Relaxed surfaces of YTiPt6 (P4/mmm)

Miller indices refer to the conventional cell with roughly a = 4.0 Å, c = 8.1 Å. A slab's termination, or an adsorbate's site, needn't be the most stable one. Unless it was free, the lattice is the bulk crystal's, which may come from another functional.

A (112) slab (24 Pt, 4 Ti and 4 Y atoms), relaxed in RPBE:
32
Lattice="5.7417 0 0 0 9.9543 0 0 0 22.4898" pbc="T T F"
Y 0 6.639 7.516
Pt 1.482 4.018 7.69
Pt 4.259 4.018 7.69
Pt 2.871 6.618 7.723
Pt 0 1.624 7.789
Pt 1.425 9.27 7.83
Pt 4.317 9.27 7.83
Ti 2.871 1.688 7.951
Ti 0 0.003 9.96
Pt 0 5.02 10
Y 2.871 4.954 10.008
Pt 1.428 2.375 10.073
Pt 4.314 2.375 10.073
Pt 1.42 7.567 10.088
Pt 4.322 7.567 10.088
Pt 2.871 9.938 10.138
Pt 1.451 0.75 12.402
Pt 4.291 0.75 12.402
Pt 1.443 5.942 12.417
Pt 4.299 5.942 12.417
Pt 0 8.334 12.352
Pt 2.871 3.297 12.49
Y 0 3.363 12.482
Ti 2.871 8.315 12.53
Ti 0 6.629 14.539
Pt 2.871 6.693 14.7
Pt 1.446 9.001 14.659
Pt 4.296 9.001 14.659
Pt 0 1.699 14.767
Pt 1.388 4.299 14.8
Pt 4.353 4.299 14.8
Y 2.871 1.678 14.974

A (112) slab with O added as an adsorbate (1 O, 48 Pt, 8 Ti and 8 Y atoms), relaxed in RPBE with the first 32 atoms held:
65
Lattice="-11.4834 0 0 -5.7417 -9.9543 0 0 0 22.4898" pbc="T T F"
Y -11.483 -3.315 6.266
Y -5.742 -3.315 6.266
Pt -12.966 -5.936 6.44
Pt -10.001 -5.936 6.44
Pt -7.224 -5.936 6.44
Pt -4.259 -5.936 6.44
Pt -11.483 -8.33 6.539
Pt -5.742 -8.33 6.539
Pt -8.613 -3.336 6.473
Pt -2.871 -3.336 6.473
Pt -10.059 -0.684 6.58
Pt -7.166 -0.684 6.58
Pt -4.317 -0.684 6.58
Pt -1.425 -0.684 6.58
Ti -14.354 -8.266 6.701
Ti -8.613 -8.266 6.701
Ti -11.483 -9.952 8.71
Ti -5.742 -9.952 8.71
Pt -15.797 -7.579 8.823
Pt -12.911 -7.579 8.823
Pt -10.055 -7.579 8.823
Pt -7.17 -7.579 8.823
Y -14.354 -5 8.758
Y -8.613 -5 8.758
Pt -11.483 -4.934 8.75
Pt -5.742 -4.934 8.75
Pt -10.063 -2.388 8.838
Pt -7.162 -2.388 8.838
Pt -4.322 -2.388 8.838
Pt -1.42 -2.388 8.838
Pt -8.613 -0.017 8.888
Pt -2.871 -0.017 8.888
Pt -15.773 -9.212 11.141
Pt -7.193 -9.212 11.141
Pt -11.483 -1.621 11.094
Pt -5.742 -1.595 11.066
Pt -12.94 -9.205 11.158
Pt -10.026 -9.205 11.158
Y -11.483 -6.6 11.219
Y -5.742 -6.598 11.226
Pt -12.927 -4.019 11.152
Pt -10.04 -4.019 11.152
Pt -7.166 -3.998 11.176
Pt -4.317 -3.998 11.175
Pt -14.377 -6.67 11.268
Pt -8.589 -6.671 11.269
Ti -8.606 -1.653 11.268
Ti -2.877 -1.653 11.268
Ti -11.483 -3.344 13.288
Pt -8.653 -3.259 13.425
Pt -2.831 -3.26 13.425
Pt -10.046 -0.954 13.407
Pt -7.181 -0.973 13.402
Pt -4.302 -0.973 13.402
Pt -1.438 -0.954 13.407
Pt -11.483 -8.273 13.501
Pt -5.741 -8.343 13.482
Pt -12.851 -5.662 13.532
Pt -10.116 -5.661 13.532
Pt -7.248 -5.744 13.528
Pt -4.235 -5.745 13.527
Ti -5.741 -3.349 13.469
Y -14.345 -8.308 13.749
Y -8.622 -8.308 13.749
O -5.741 -4.624 14.753

A (112) slab with O added as an adsorbate (1 O, 48 Pt, 8 Ti and 8 Y atoms), relaxed in RPBE with the first 32 atoms held:
65
Lattice="-11.4834 0 0 -5.7417 -9.9543 0 0 0 22.4898" pbc="T T F"
Y -11.483 -3.315 6.266
Y -5.742 -3.315 6.266
Pt -12.966 -5.936 6.44
Pt -10.001 -5.936 6.44
Pt -7.224 -5.936 6.44
Pt -4.259 -5.936 6.44
Pt -11.483 -8.33 6.539
Pt -5.742 -8.33 6.539
Pt -8.613 -3.336 6.473
Pt -2.871 -3.336 6.473
Pt -10.059 -0.684 6.58
Pt -7.166 -0.684 6.58
Pt -4.317 -0.684 6.58
Pt -1.425 -0.684 6.58
Ti -14.354 -8.266 6.701
Ti -8.613 -8.266 6.701
Ti -11.483 -9.952 8.71
Ti -5.742 -9.952 8.71
Pt -15.797 -7.579 8.823
Pt -12.911 -7.579 8.823
Pt -10.055 -7.579 8.823
Pt -7.17 -7.579 8.823
Y -14.354 -5 8.758
Y -8.613 -5 8.758
Pt -11.483 -4.934 8.75
Pt -5.742 -4.934 8.75
Pt -10.063 -2.388 8.838
Pt -7.162 -2.388 8.838
Pt -4.322 -2.388 8.838
Pt -1.42 -2.388 8.838
Pt -8.613 -0.017 8.888
Pt -2.871 -0.017 8.888
Pt -15.786 -9.195 11.14
Pt -12.94 -9.207 11.146
Pt -10.054 -9.19 11.136
Pt -10.039 -4.022 11.142
Pt -11.478 -1.618 11.09
Pt -5.75 -1.622 11.093
Pt -7.231 -9.22 11.186
Pt -14.374 -6.663 11.231
Pt -8.632 -6.651 11.242
Y -11.501 -6.582 11.221
Y -5.763 -6.587 11.216
Pt -12.918 -3.984 11.191
Pt -7.194 -4.001 11.179
Pt -4.286 -3.999 11.181
Ti -2.905 -1.626 11.245
Ti -8.641 -1.647 11.259
Ti -5.74 -3.324 13.299
Pt -8.657 -3.266 13.447
Pt -7.204 -0.961 13.401
Pt -10.017 -0.922 13.373
Pt -4.35 -0.899 13.388
Pt -1.467 -0.863 13.378
Pt -11.499 -8.261 13.506
Pt -5.745 -8.228 13.496
Pt -12.917 -5.71 13.508
Pt -10.119 -5.653 13.546
Pt -4.387 -5.709 13.54
Pt -7.162 -5.642 13.538
Ti -11.535 -3.302 13.5
Pt -3.011 -3.289 13.452
Y -14.368 -8.282 13.734
Y -8.627 -8.26 13.738
O -12.65 -2.611 14.735

A (112) slab with O added as an adsorbate (1 O, 48 Pt, 8 Ti and 8 Y atoms), relaxed in RPBE with the first 32 atoms held:
65
Lattice="-11.4834 0 0 -5.7417 -9.9543 0 0 0 22.4898" pbc="T T F"
Y -11.483 -3.315 6.266
Y -5.742 -3.315 6.266
Pt -12.966 -5.936 6.44
Pt -10.001 -5.936 6.44
Pt -7.224 -5.936 6.44
Pt -4.259 -5.936 6.44
Pt -11.483 -8.33 6.539
Pt -5.742 -8.33 6.539
Pt -8.613 -3.336 6.473
Pt -2.871 -3.336 6.473
Pt -10.059 -0.684 6.58
Pt -7.166 -0.684 6.58
Pt -4.317 -0.684 6.58
Pt -1.425 -0.684 6.58
Ti -14.354 -8.266 6.701
Ti -8.613 -8.266 6.701
Ti -11.483 -9.952 8.71
Ti -5.742 -9.952 8.71
Pt -15.797 -7.579 8.823
Pt -12.911 -7.579 8.823
Pt -10.055 -7.579 8.823
Pt -7.17 -7.579 8.823
Y -14.354 -5 8.758
Y -8.613 -5 8.758
Pt -11.483 -4.934 8.75
Pt -5.742 -4.934 8.75
Pt -10.063 -2.388 8.838
Pt -7.162 -2.388 8.838
Pt -4.322 -2.388 8.838
Pt -1.42 -2.388 8.838
Pt -8.613 -0.017 8.888
Pt -2.871 -0.017 8.888
Pt -15.772 -9.206 11.142
Pt -12.933 -9.201 11.147
Pt -10.034 -9.201 11.147
Pt -7.195 -9.206 11.142
Pt -11.483 -1.621 11.093
Pt -5.742 -1.611 11.079
Pt -14.354 -6.661 11.237
Pt -8.613 -6.661 11.237
Y -11.483 -6.593 11.22
Y -5.742 -6.585 11.215
Pt -12.928 -4.015 11.16
Pt -10.039 -4.015 11.16
Pt -7.173 -3.998 11.177
Pt -4.31 -3.998 11.177
Ti -8.602 -1.652 11.263
Ti -2.882 -1.652 11.263
Ti -11.483 -3.33 13.288
Pt -8.654 -3.265 13.428
Pt -2.829 -3.265 13.428
Pt -10.052 -0.938 13.396
Pt -7.208 -0.932 13.377
Pt -4.276 -0.932 13.377
Pt -1.431 -0.938 13.396
Pt -11.483 -8.252 13.498
Pt -5.742 -8.289 13.484
Pt -12.865 -5.667 13.536
Pt -10.102 -5.667 13.536
Pt -7.168 -5.699 13.508
Pt -4.315 -5.699 13.508
Y -14.349 -8.283 13.743
Y -8.618 -8.283 13.743
Ti -5.742 -3.303 13.85
O -5.742 -3.33 15.492

A (112) slab with OH added as an adsorbate (1 H, 1 O, 48 Pt, 8 Ti and 8 Y atoms), relaxed in RPBE with the first 32 atoms held:
66
Lattice="-11.4834 0 0 -5.7417 -9.9543 0 0 0 22.4898" pbc="T T F"
Y -11.483 -3.315 6.266
Y -5.742 -3.315 6.266
Pt -12.966 -5.936 6.44
Pt -10.001 -5.936 6.44
Pt -7.224 -5.936 6.44
Pt -4.259 -5.936 6.44
Pt -11.483 -8.33 6.539
Pt -5.742 -8.33 6.539
Pt -8.613 -3.336 6.473
Pt -2.871 -3.336 6.473
Pt -10.059 -0.684 6.58
Pt -7.166 -0.684 6.58
Pt -4.317 -0.684 6.58
Pt -1.425 -0.684 6.58
Ti -14.354 -8.266 6.701
Ti -8.613 -8.266 6.701
Ti -11.483 -9.952 8.71
Ti -5.742 -9.952 8.71
Pt -15.797 -7.579 8.823
Pt -12.911 -7.579 8.823
Pt -10.055 -7.579 8.823
Pt -7.17 -7.579 8.823
Y -14.354 -5 8.758
Y -8.613 -5 8.758
Pt -11.483 -4.934 8.75
Pt -5.742 -4.934 8.75
Pt -10.063 -2.388 8.838
Pt -7.162 -2.388 8.838
Pt -4.322 -2.388 8.838
Pt -1.42 -2.388 8.838
Pt -8.613 -0.017 8.888
Pt -2.871 -0.017 8.888
Pt -15.778 -9.202 11.148
Pt -12.937 -9.207 11.145
Pt -10.034 -9.206 11.144
Pt -7.193 -9.203 11.15
Pt -11.483 -1.613 11.082
Pt -5.742 -1.625 11.097
Pt -14.359 -6.658 11.236
Pt -8.615 -6.659 11.237
Y -11.488 -6.588 11.212
Y -5.745 -6.592 11.224
Pt -12.906 -3.991 11.203
Pt -10.057 -4 11.179
Pt -7.191 -4.015 11.163
Pt -4.296 -4.018 11.16
Ti -8.622 -1.652 11.256
Ti -2.873 -1.65 11.255
Ti -5.743 -3.33 13.29
Pt -8.599 -3.267 13.433
Pt -2.91 -3.268 13.437
Pt -10.029 -0.951 13.376
Pt -7.184 -0.95 13.396
Pt -4.309 -0.944 13.398
Pt -1.467 -0.95 13.374
Pt -11.487 -8.275 13.491
Pt -5.746 -8.254 13.501
Pt -12.899 -5.687 13.515
Pt -10.081 -5.685 13.512
Pt -7.131 -5.664 13.54
Pt -4.362 -5.669 13.544
Y -14.361 -8.287 13.727
Y -8.613 -8.285 13.727
Ti -11.488 -3.311 13.716
O -11.559 -3.273 15.532
H -12.345 -3.315 16.099

A (112) slab with OH added as an adsorbate (1 H, 1 O, 48 Pt, 8 Ti and 8 Y atoms), relaxed in RPBE with the first 32 atoms held:
66
Lattice="-11.4834 0 0 -5.7417 -9.9543 0 0 0 22.4898" pbc="T T F"
Y -11.483 -3.315 6.266
Y -5.742 -3.315 6.266
Pt -12.966 -5.936 6.44
Pt -10.001 -5.936 6.44
Pt -7.224 -5.936 6.44
Pt -4.259 -5.936 6.44
Pt -11.483 -8.33 6.539
Pt -5.742 -8.33 6.539
Pt -8.613 -3.336 6.473
Pt -2.871 -3.336 6.473
Pt -10.059 -0.684 6.58
Pt -7.166 -0.684 6.58
Pt -4.317 -0.684 6.58
Pt -1.425 -0.684 6.58
Ti -14.354 -8.266 6.701
Ti -8.613 -8.266 6.701
Ti -11.483 -9.952 8.71
Ti -5.742 -9.952 8.71
Pt -15.797 -7.579 8.823
Pt -12.911 -7.579 8.823
Pt -10.055 -7.579 8.823
Pt -7.17 -7.579 8.823
Y -14.354 -5 8.758
Y -8.613 -5 8.758
Pt -11.483 -4.934 8.75
Pt -5.742 -4.934 8.75
Pt -10.063 -2.388 8.838
Pt -7.162 -2.388 8.838
Pt -4.322 -2.388 8.838
Pt -1.42 -2.388 8.838
Pt -8.613 -0.017 8.888
Pt -2.871 -0.017 8.888
Pt -15.778 -9.203 11.145
Pt -12.944 -9.198 11.147
Pt -4.298 -4.002 11.148
Pt -11.499 -1.615 11.088
Pt -5.752 -1.612 11.098
Pt -10.038 -9.201 11.151
Pt -7.183 -9.146 11.203
Y -11.496 -6.592 11.23
Pt -8.626 -6.647 11.235
Y -5.746 -6.596 11.247
Pt -12.933 -4.012 11.16
Pt -10.048 -4.015 11.168
Pt -7.187 -4.011 11.155
Pt -14.371 -6.671 11.266
Ti -8.613 -1.642 11.258
Ti -2.875 -1.633 11.265
Ti -11.513 -3.329 13.285
Ti -5.776 -3.288 13.275
Pt -8.602 -3.266 13.449
Pt -10.047 -0.997 13.368
Pt -4.314 -0.955 13.403
Pt -1.465 -0.971 13.391
Pt -7.203 -0.933 13.401
Pt -5.827 -8.392 13.529
Pt -11.513 -8.253 13.511
Pt -12.899 -5.669 13.543
Pt -7.173 -5.649 13.527
Pt -4.389 -5.525 13.521
Pt -2.849 -3.251 13.452
Pt -10.122 -5.644 13.554
Y -8.661 -8.274 13.722
Y -14.396 -8.285 13.848
O -16.039 -8.112 15.338
H -4.877 -7.321 15.803

A (112) slab (48 Pt, 8 Ti and 8 Y atoms), relaxed in RPBE with the first 32 atoms held:
64
Lattice="-11.4834 0 0 -5.7417 -9.9543 0 0 0 22.4898" pbc="T T F"
Y -11.483 -3.315 6.266
Y -5.742 -3.315 6.266
Pt -12.966 -5.936 6.44
Pt -10.001 -5.936 6.44
Pt -7.224 -5.936 6.44
Pt -4.259 -5.936 6.44
Pt -11.483 -8.33 6.539
Pt -5.742 -8.33 6.539
Pt -8.613 -3.336 6.473
Pt -2.871 -3.336 6.473
Pt -10.059 -0.684 6.58
Pt -7.166 -0.684 6.58
Pt -4.317 -0.684 6.58
Pt -1.425 -0.684 6.58
Ti -14.354 -8.266 6.701
Ti -8.613 -8.266 6.701
Ti -11.483 -9.952 8.71
Ti -5.742 -9.952 8.71
Pt -15.797 -7.579 8.823
Pt -12.911 -7.579 8.823
Pt -10.055 -7.579 8.823
Pt -7.17 -7.579 8.823
Y -14.354 -5 8.758
Y -8.613 -5 8.758
Pt -11.483 -4.934 8.75
Pt -5.742 -4.934 8.75
Pt -10.063 -2.388 8.838
Pt -7.162 -2.388 8.838
Pt -4.322 -2.388 8.838
Pt -1.42 -2.388 8.838
Pt -8.613 -0.017 8.888
Pt -2.871 -0.017 8.888
Pt -11.483 -1.617 11.101
Pt -5.742 -1.619 11.104
Pt -15.773 -9.203 11.155
Pt -12.934 -9.203 11.154
Pt -10.033 -9.203 11.154
Pt -7.194 -9.203 11.155
Pt -14.355 -6.658 11.243
Pt -8.613 -6.658 11.243
Y -11.484 -6.592 11.232
Y -5.742 -6.591 11.232
Pt -12.926 -4.011 11.168
Pt -10.041 -4.011 11.168
Pt -7.185 -4.01 11.168
Pt -4.299 -4.011 11.168
Ti -8.614 -1.64 11.282
Ti -2.87 -1.64 11.283
Ti -11.484 -3.322 13.292
Ti -5.742 -3.323 13.293
Pt -8.613 -3.26 13.448
Pt -2.871 -3.26 13.448
Pt -10.038 -0.95 13.409
Pt -7.187 -0.951 13.409
Pt -4.296 -0.95 13.409
Pt -1.445 -0.95 13.409
Pt -11.483 -8.253 13.514
Pt -5.742 -8.252 13.514
Pt -12.872 -5.654 13.547
Pt -10.095 -5.654 13.547
Pt -7.131 -5.654 13.547
Pt -4.353 -5.654 13.547
Y -14.354 -8.275 13.731
Y -8.613 -8.275 13.731

A (112) slab with CO added as an adsorbate (1 C, 1 O, 48 Pt, 8 Ti and 8 Y atoms), relaxed in RPBE with the first 32 atoms held:
66
Lattice="-11.4834 0 0 -5.7417 -9.9543 0 0 0 22.4898" pbc="T T F"
Y -11.483 -3.315 6.266
Y -5.742 -3.315 6.266
Pt -12.966 -5.936 6.44
Pt -10.001 -5.936 6.44
Pt -7.224 -5.936 6.44
Pt -4.259 -5.936 6.44
Pt -11.483 -8.33 6.539
Pt -5.742 -8.33 6.539
Pt -8.613 -3.336 6.473
Pt -2.871 -3.336 6.473
Pt -10.059 -0.684 6.58
Pt -7.166 -0.684 6.58
Pt -4.317 -0.684 6.58
Pt -1.425 -0.684 6.58
Ti -14.354 -8.266 6.701
Ti -8.613 -8.266 6.701
Ti -11.483 -9.952 8.71
Ti -5.742 -9.952 8.71
Pt -15.797 -7.579 8.823
Pt -12.911 -7.579 8.823
Pt -10.055 -7.579 8.823
Pt -7.17 -7.579 8.823
Y -14.354 -5 8.758
Y -8.613 -5 8.758
Pt -11.483 -4.934 8.75
Pt -5.742 -4.934 8.75
Pt -10.063 -2.388 8.838
Pt -7.162 -2.388 8.838
Pt -4.322 -2.388 8.838
Pt -1.42 -2.388 8.838
Pt -8.613 -0.017 8.888
Pt -2.871 -0.017 8.888
Pt -15.77 -9.21 11.146
Pt -7.196 -9.21 11.146
Pt -11.483 -1.632 11.099
Pt -5.741 -1.64 11.105
Pt -12.932 -9.2 11.153
Pt -10.035 -9.201 11.152
Y -11.483 -6.592 11.232
Pt -12.932 -4.019 11.171
Pt -10.034 -4.019 11.171
Pt -7.171 -4.042 11.181
Pt -4.312 -4.042 11.182
Pt -14.377 -6.654 11.26
Pt -8.59 -6.655 11.259
Y -5.741 -6.611 11.258
Ti -8.616 -1.653 11.27
Ti -2.866 -1.653 11.27
Ti -11.483 -3.335 13.29
Ti -5.742 -3.227 13.269
Pt -10.038 -0.97 13.409
Pt -7.189 -0.951 13.401
Pt -4.293 -0.952 13.4
Pt -1.443 -0.97 13.409
Pt -5.741 -8.37 13.497
Pt -11.482 -8.253 13.512
Pt -8.605 -3.259 13.451
Pt -2.876 -3.259 13.451
Pt -12.871 -5.663 13.557
Pt -10.093 -5.662 13.558
Y -14.335 -8.304 13.719
Y -8.63 -8.304 13.719
Pt -7.161 -5.677 13.65
Pt -4.32 -5.675 13.653
C -5.74 -5.696 15.102
O -5.737 -5.693 16.291

A (112) slab with CO added as an adsorbate (1 C, 1 O, 48 Pt, 8 Ti and 8 Y atoms), relaxed in RPBE with the first 32 atoms held:
66
Lattice="-11.4834 0 0 -5.7417 -9.9543 0 0 0 22.4898" pbc="T T F"
Y -11.483 -3.315 6.266
Y -5.742 -3.315 6.266
Pt -12.966 -5.936 6.44
Pt -10.001 -5.936 6.44
Pt -7.224 -5.936 6.44
Pt -4.259 -5.936 6.44
Pt -11.483 -8.33 6.539
Pt -5.742 -8.33 6.539
Pt -8.613 -3.336 6.473
Pt -2.871 -3.336 6.473
Pt -10.059 -0.684 6.58
Pt -7.166 -0.684 6.58
Pt -4.317 -0.684 6.58
Pt -1.425 -0.684 6.58
Ti -14.354 -8.266 6.701
Ti -8.613 -8.266 6.701
Ti -11.483 -9.952 8.71
Ti -5.742 -9.952 8.71
Pt -15.797 -7.579 8.823
Pt -12.911 -7.579 8.823
Pt -10.055 -7.579 8.823
Pt -7.17 -7.579 8.823
Y -14.354 -5 8.758
Y -8.613 -5 8.758
Pt -11.483 -4.934 8.75
Pt -5.742 -4.934 8.75
Pt -10.063 -2.388 8.838
Pt -7.162 -2.388 8.838
Pt -4.322 -2.388 8.838
Pt -1.42 -2.388 8.838
Pt -8.613 -0.017 8.888
Pt -2.871 -0.017 8.888
Pt -12.935 -9.203 11.149
Pt -11.487 -1.615 11.105
Pt -5.733 -1.628 11.104
Pt -15.779 -9.188 11.155
Pt -10.028 -9.203 11.151
Pt -7.184 -9.181 11.172
Pt -14.37 -6.651 11.241
Pt -8.615 -6.658 11.24
Y -11.491 -6.588 11.228
Y -5.75 -6.593 11.239
Pt -12.937 -4.01 11.171
Pt -10.047 -4.012 11.16
Pt -7.184 -4.014 11.168
Pt -4.316 -4.04 11.189
Ti -8.626 -1.637 11.27
Ti -2.869 -1.64 11.278
Ti -11.491 -3.321 13.29
Ti -5.756 -3.277 13.285
Pt -8.635 -3.251 13.443
Pt -7.186 -0.96 13.401
Pt -1.451 -0.955 13.42
Pt -10.036 -0.945 13.414
Pt -4.297 -0.948 13.406
Pt -11.471 -8.249 13.513
Pt -10.108 -5.649 13.545
Pt -7.19 -5.631 13.532
Pt -2.878 -3.262 13.459
Pt -5.747 -8.295 13.596
Pt -12.871 -5.659 13.554
Pt -4.343 -5.662 13.635
Y -14.286 -8.311 13.687
Y -8.646 -8.283 13.721
C -5.176 -6.926 15.013
O -5.209 -6.923 16.207

A (112) slab with CO added as an adsorbate (1 C, 1 O, 48 Pt, 8 Ti and 8 Y atoms), relaxed in RPBE with the first 32 atoms held:
66
Lattice="-11.4834 0 0 -5.7417 -9.9543 0 0 0 22.4898" pbc="T T F"
Y -11.483 -3.315 6.266
Y -5.742 -3.315 6.266
Pt -12.966 -5.936 6.44
Pt -10.001 -5.936 6.44
Pt -7.224 -5.936 6.44
Pt -4.259 -5.936 6.44
Pt -11.483 -8.33 6.539
Pt -5.742 -8.33 6.539
Pt -8.613 -3.336 6.473
Pt -2.871 -3.336 6.473
Pt -10.059 -0.684 6.58
Pt -7.166 -0.684 6.58
Pt -4.317 -0.684 6.58
Pt -1.425 -0.684 6.58
Ti -14.354 -8.266 6.701
Ti -8.613 -8.266 6.701
Ti -11.483 -9.952 8.71
Ti -5.742 -9.952 8.71
Pt -15.797 -7.579 8.823
Pt -12.911 -7.579 8.823
Pt -10.055 -7.579 8.823
Pt -7.17 -7.579 8.823
Y -14.354 -5 8.758
Y -8.613 -5 8.758
Pt -11.483 -4.934 8.75
Pt -5.742 -4.934 8.75
Pt -10.063 -2.388 8.838
Pt -7.162 -2.388 8.838
Pt -4.322 -2.388 8.838
Pt -1.42 -2.388 8.838
Pt -8.613 -0.017 8.888
Pt -2.871 -0.017 8.888
Pt -11.483 -1.605 11.097
Pt -5.741 -1.611 11.098
Pt -15.794 -9.152 11.199
Pt -12.946 -9.2 11.153
Pt -10.02 -9.2 11.153
Pt -7.172 -9.152 11.199
Pt -14.355 -6.648 11.241
Y -11.483 -6.59 11.229
Pt -8.61 -6.648 11.242
Y -5.741 -6.579 11.245
Pt -12.923 -4.011 11.163
Pt -10.043 -4.011 11.163
Pt -7.185 -4.005 11.155
Pt -4.297 -4.005 11.155
Ti -8.615 -1.635 11.266
Ti -2.867 -1.635 11.266
Ti -11.483 -3.326 13.288
Ti -5.741 -3.303 13.281
Pt -8.611 -3.27 13.445
Pt -2.871 -3.269 13.445
Pt -10.018 -0.995 13.398
Pt -7.181 -0.955 13.405
Pt -4.301 -0.955 13.406
Pt -1.465 -0.995 13.398
Pt -11.483 -8.25 13.513
Pt -7.143 -5.607 13.53
Pt -4.339 -5.607 13.53
Pt -5.741 -8.48 13.646
Pt -12.871 -5.659 13.55
Pt -10.095 -5.66 13.55
Y -14.305 -8.284 13.691
Y -8.661 -8.284 13.691
C -5.742 -8.088 15.472
O -5.744 -7.887 16.62
